Relaxed structures: R-3m KPrS2(10-14) on Pm-3m SrTiO3(100)

2 cells of KPrS2(10-14) on 5 of SrTiO3(100), with [20-2-1] along [012]; the film is strained by +3.7% and −0.5% in the plane and −0.5% along its normal. The learned potential PET-MAD placed the film on the substrate, for up to three pairs of terminations. DFT then relaxed up to 6 Å on each side of the interface, with the rest of the substrate held and the rest of the film rigid, and the same atoms of each slab alone.

The interface (12 K, 75 O, 12 Pr, 24 S, 25 Sr and 25 Ti atoms), relaxed in r2SCAN+rVV10:
173
Lattice="3.902 7.804 0 -7.804 3.902 0 0 0 50.4" pbc="T T F"
O -1.954 1.948 7.473
O -5.856 5.85 7.473
O -1.954 5.85 7.473
O 1.948 5.85 7.473
O -1.954 9.752 7.473
Sr -7.8 3.904 7.682
Sr -3.898 3.904 7.682
Sr 0.004 3.904 7.682
Sr -3.898 7.806 7.682
Sr 0.004 7.806 7.682
O -0.001 1.949 9.419
Ti -1.95 1.952 9.374
O -5.854 3.9 9.418
O -1.952 3.9 9.418
O 1.95 3.9 9.418
Ti -5.852 5.854 9.374
O -3.903 5.851 9.419
Ti -1.95 5.854 9.374
O -0.001 5.851 9.419
Ti 1.952 5.854 9.374
O -1.952 7.802 9.418
O 1.95 7.802 9.418
O -3.903 9.753 9.419
Ti -1.95 9.756 9.374
O -0.001 9.753 9.419
O -1.952 1.949 11.385
Sr -7.802 3.903 11.427
Sr -3.9 3.903 11.427
Sr 0.002 3.903 11.427
O -5.854 5.851 11.385
O -1.952 5.851 11.385
O 1.95 5.851 11.385
Sr -3.9 7.805 11.427
Sr 0.002 7.805 11.427
O -1.952 9.753 11.385
O -3.902 1.951 13.32
Ti -1.951 1.951 13.32
O 0 1.951 13.32
O -5.853 3.902 13.32
O -1.951 3.902 13.32
O 1.951 3.902 13.32
Ti -5.853 5.853 13.32
O -3.902 5.853 13.32
Ti -1.951 5.853 13.32
O 0 5.853 13.32
Ti 1.951 5.853 13.32
O -1.951 7.804 13.32
O 1.951 7.804 13.32
O -3.902 9.755 13.32
Ti -1.951 9.755 13.32
Sr 0 0 15.271
O -1.951 1.951 15.271
Sr -3.902 3.902 15.271
Sr 0 3.902 15.271
O -5.853 5.853 15.271
O -1.951 5.853 15.271
O 1.951 5.853 15.271
Sr -3.902 7.804 15.271
Sr 0 7.804 15.271
O -1.951 9.755 15.271
O -3.902 1.951 17.222
Ti -1.951 1.951 17.222
O 0 1.951 17.222
O -5.853 3.902 17.222
O -1.951 3.902 17.222
O 1.951 3.902 17.222
Ti -5.853 5.853 17.222
O -3.902 5.853 17.222
Ti -1.951 5.853 17.222
O 0 5.853 17.222
Ti 1.951 5.853 17.222
O -1.951 7.804 17.222
O 1.951 7.804 17.222
O -3.902 9.755 17.222
Ti -1.951 9.755 17.222
Sr 0 0 19.173
O -1.951 1.951 19.173
Sr -3.902 3.902 19.173
Sr 0 3.902 19.173
O -5.853 5.853 19.173
O -1.951 5.853 19.173
O 1.951 5.853 19.173
Sr -3.902 7.804 19.173
Sr 0 7.804 19.173
O -1.951 9.755 19.173
O 0.005 1.922 21.038
O -1.956 3.908 21.016
Ti -1.96 1.966 21.067
O -5.826 3.902 21.143
Ti -1.98 5.839 21.118
O 0.021 5.849 21.109
Ti -5.884 5.886 21.077
Ti 1.922 5.866 21.137
O -5.844 7.79 21.075
O -1.951 7.789 21.133
O 0.018 9.728 21.137
O -3.899 9.759 21.122
O -3.897 5.848 21.192
O 1.966 7.798 21.203
Ti -1.978 9.743 21.159
O -1.849 2.184 22.994
Sr -3.971 3.838 23.059
Sr -7.737 3.879 23.062
O 1.966 5.683 23.119
O -1.803 5.758 23.079
O -6.012 5.91 23.063
O -1.974 9.736 23.106
Sr 0.019 4.005 23.188
Sr -0.134 7.802 23.15
Sr -3.913 7.885 23.18
O 1.99 7.847 24.545
O -3.945 5.739 24.658
Ti -1.942 2.028 24.776
Ti -2.188 5.816 24.939
Ti -5.946 5.898 24.879
O 0.08 9.704 24.908
O 0.005 1.887 25.039
Ti 1.947 6.117 25.012
O -1.999 7.651 25.014
O -5.827 3.865 25.112
O -1.899 3.863 25.083
O -5.654 7.677 25.246
O -3.856 9.662 25.177
Ti -1.91 9.816 25.192
O 0.122 5.911 25.272
Pr -4.355 8.29 27.355
S 2.326 7.067 27.466
S -1.612 9.322 27.558
S -3.122 5.719 27.667
Pr -0.346 6.475 27.66
K -2.489 2.719 27.772
K -6.565 4.479 27.773
S 0.594 3.75 27.925
S -4.306 8.348 30.371
S -0.428 6.463 30.515
Pr 0.702 3.754 30.668
Pr -3.238 5.701 30.658
K 2.613 7.596 30.651
K -1.33 9.584 30.687
S -2.168 2.986 30.825
S -6.036 4.924 30.818
S 0.645 3.676 33.531
S -3.257 5.627 33.531
Pr -2.179 2.928 33.679
Pr -6.081 4.879 33.679
K -0.229 6.831 33.679
K -4.131 8.782 33.679
S 2.8 8.036 33.828
S -1.102 9.987 33.828
S -2.205 2.854 36.55
S -6.107 4.805 36.55
K 0.823 4.059 36.697
K -3.079 6.01 36.697
Pr 2.776 7.959 36.698
Pr -1.127 9.911 36.698
S -0.05 7.214 36.847
S -3.952 9.165 36.847
S 2.722 7.874 39.606
S -1.18 9.825 39.606
K -2.058 3.185 39.743
K -5.96 5.135 39.743
Pr -0.089 7.123 39.758
Pr -3.991 9.074 39.758
S 0.973 4.37 39.85
S -2.929 6.321 39.85
Pr 0.888 4.199 42.639
Pr -3.014 6.15 42.639
S -0.171 6.962 42.611
S -4.073 8.913 42.611
K 2.894 8.209 42.83
K -1.008 10.16 42.83
S -1.865 3.567 42.891
S -5.767 5.518 42.891

The strained slab of R-3m KPrS2(10-14) alone (12 K, 12 Pr and 24 S atoms), relaxed in r2SCAN+rVV10:
48
Lattice="3.902 7.804 0 -7.804 3.902 0 0 0 28.8" pbc="T T F"
K -2.363 2.568 6.745
K -6.264 4.52 6.746
S 2.384 7.183 6.744
S -1.518 9.134 6.744
S 0.7 3.813 7.007
S -3.202 5.764 7.007
Pr -0.366 6.559 7.038
Pr -4.269 8.509 7.038
Pr 0.615 3.642 9.848
Pr -3.287 5.593 9.848
S -0.453 6.385 9.776
S -4.355 8.336 9.776
K 2.595 7.603 9.872
K -1.308 9.554 9.872
S -2.185 2.92 10.001
S -6.087 4.871 10.001
S 0.598 3.591 12.74
S -3.304 5.542 12.74
Pr -2.226 2.843 12.887
Pr -6.128 4.795 12.887
K -0.276 6.747 12.887
K -4.178 8.698 12.887
S 2.753 7.951 13.036
S -1.149 9.902 13.036
S -2.251 2.77 15.759
S -6.154 4.721 15.759
K 0.776 3.974 15.906
K -3.126 5.925 15.906
Pr 2.729 7.875 15.906
Pr -1.173 9.826 15.906
S -0.097 7.13 16.055
S -3.999 9.081 16.055
S 2.675 7.79 18.814
S -1.227 9.741 18.814
K -2.104 3.1 18.951
K -6.006 5.051 18.951
Pr -0.135 7.039 18.966
Pr -4.037 8.99 18.966
S 0.927 4.286 19.059
S -2.975 6.237 19.059
Pr 0.841 4.114 21.847
Pr -3.061 6.065 21.847
S -0.218 6.877 21.82
S -4.12 8.828 21.82
K 2.847 8.124 22.038
K -1.055 10.075 22.038
S -1.912 3.482 22.1
S -5.814 5.433 22.1

The interface (12 K, 75 O, 12 Pr, 24 S, 25 Sr and 25 Ti atoms), relaxed in r2SCAN+rVV10:
173
Lattice="3.902 7.804 0 -7.804 3.902 0 0 0 50.4" pbc="T T F"
O -3.856 1.979 7.427
O 0.046 1.979 7.427
O -5.815 3.936 7.421
O -1.913 3.936 7.421
O -3.856 5.881 7.427
O 0.046 5.881 7.427
O -5.815 7.838 7.421
O -1.913 7.838 7.421
O 1.989 7.838 7.421
O -3.856 9.783 7.427
Ti -2.012 1.905 7.515
Ti -5.914 5.807 7.515
Ti -2.012 5.807 7.515
Ti 1.89 5.807 7.515
Ti -2.012 9.709 7.515
Sr -3.937 3.886 9.255
Sr -0.035 3.886 9.255
Sr -3.937 7.788 9.255
Sr -0.035 7.788 9.255
Sr 3.867 7.788 9.255
O -1.932 1.957 9.355
O -5.834 5.859 9.355
O -1.932 5.859 9.355
O 1.97 5.859 9.355
O -1.932 9.761 9.355
Ti -1.994 1.948 11.323
O -3.88 1.952 11.306
O 0.022 1.952 11.306
O -5.825 3.902 11.306
O -1.923 3.902 11.306
Ti -5.896 5.85 11.323
Ti -1.994 5.85 11.323
Ti 1.908 5.85 11.323
O -3.88 5.854 11.306
O 0.022 5.854 11.306
O -5.825 7.804 11.306
O -1.923 7.804 11.306
O 1.979 7.804 11.306
O -3.88 9.755 11.306
Ti -1.994 9.752 11.323
Sr 0 0 13.245
O -1.951 1.951 13.245
Sr -3.902 3.902 13.245
Sr 0 3.902 13.245
O -5.853 5.853 13.245
O -1.951 5.853 13.245
O 1.951 5.853 13.245
Sr -3.902 7.804 13.245
Sr 0 7.804 13.245
O -1.951 9.755 13.245
O -3.902 1.951 15.196
Ti -1.951 1.951 15.196
O 0 1.951 15.196
O -5.853 3.902 15.196
O -1.951 3.902 15.196
O 1.951 3.902 15.196
Ti -5.853 5.853 15.196
O -3.902 5.853 15.196
Ti -1.951 5.853 15.196
O 0 5.853 15.196
Ti 1.951 5.853 15.196
O -1.951 7.804 15.196
O 1.951 7.804 15.196
O -3.902 9.755 15.196
Ti -1.951 9.755 15.196
Sr 0 0 17.147
O -1.951 1.951 17.147
Sr -3.902 3.902 17.147
Sr 0 3.902 17.147
O -5.853 5.853 17.147
O -1.951 5.853 17.147
O 1.951 5.853 17.147
Sr -3.902 7.804 17.147
Sr 0 7.804 17.147
O -1.951 9.755 17.147
O -3.902 1.951 19.098
Ti -1.951 1.951 19.098
O 0 1.951 19.098
O -5.853 3.902 19.098
O -1.951 3.902 19.098
O 1.951 3.902 19.098
Ti -5.853 5.853 19.098
O -3.902 5.853 19.098
Ti -1.951 5.853 19.098
O 0 5.853 19.098
Ti 1.951 5.853 19.098
O -1.951 7.804 19.098
O 1.951 7.804 19.098
O -3.902 9.755 19.098
Ti -1.951 9.755 19.098
Sr -3.911 3.908 21.014
Sr 0.011 3.94 21.006
O -1.988 5.827 21.01
O 1.963 5.851 21.016
Sr -3.896 7.81 21.009
Sr -0.017 7.792 21.006
O -1.919 9.777 21.005
Sr -3.909 11.666 21.008
O -1.935 1.954 21.095
O -5.868 5.86 21.099
O 0.04 5.837 22.854
O -1.961 7.806 22.871
O -3.931 9.768 22.882
Ti -1.956 1.995 23.005
O -5.868 3.89 22.965
O -1.945 3.912 22.998
Ti -5.872 5.808 23.039
Ti -1.902 5.864 23.036
Ti -2.009 9.742 23.026
O -3.896 1.967 23.063
O -0.012 1.954 23.119
O -3.911 5.829 23.111
Ti 1.947 5.847 23.069
O -5.829 7.751 23.106
O 1.932 7.857 23.094
Sr -3.943 3.89 24.771
Sr 0.055 3.961 24.803
O -1.678 6.009 24.842
Sr -3.84 7.686 24.789
Sr 3.817 7.747 24.812
Sr -0.022 7.922 24.775
O 1.96 5.861 24.913
O -2.14 9.645 24.859
O -2.012 2.216 25.212
O -5.897 5.556 25.159
S -3.164 5.597 27.496
Pr -2.025 2.759 27.589
Pr -5.882 5.15 27.603
S 0.701 3.756 27.694
S 3.055 7.965 27.798
S -0.9 9.978 27.764
K -0.191 6.675 27.904
K -3.968 8.909 27.879
S -2.032 2.833 30.524
S -5.933 4.843 30.533
K -2.907 5.99 30.693
Pr 2.988 7.996 30.714
Pr -0.924 9.966 30.672
K 0.978 4.058 30.773
S 0.152 7.237 30.867
S -3.745 9.179 30.87
S 2.95 7.929 33.572
S -0.952 9.88 33.572
K -1.826 3.281 33.719
K -5.728 5.232 33.719
Pr 0.127 7.181 33.719
Pr -3.775 9.133 33.719
S 1.203 4.485 33.868
S -2.699 6.436 33.868
S 0.101 7.108 36.591
S -3.801 9.059 36.591
K -0.773 0.508 36.738
K -4.675 2.459 36.738
Pr 1.179 4.409 36.738
Pr -2.723 6.36 36.738
S -1.646 3.664 36.887
S -5.548 5.615 36.887
S 1.125 4.324 39.646
S -2.776 6.275 39.646
Pr -1.685 3.573 39.799
Pr -5.587 5.524 39.799
K 0.248 7.438 39.784
K -3.654 9.389 39.784
S -0.623 0.82 39.891
S -4.525 2.771 39.891
Pr -0.709 0.648 42.679
Pr -4.611 2.599 42.679
S -1.768 3.411 42.652
S -5.67 5.362 42.652
K 1.298 4.658 42.87
K -2.604 6.609 42.87
S 0.441 7.82 42.932
S -3.461 9.771 42.932
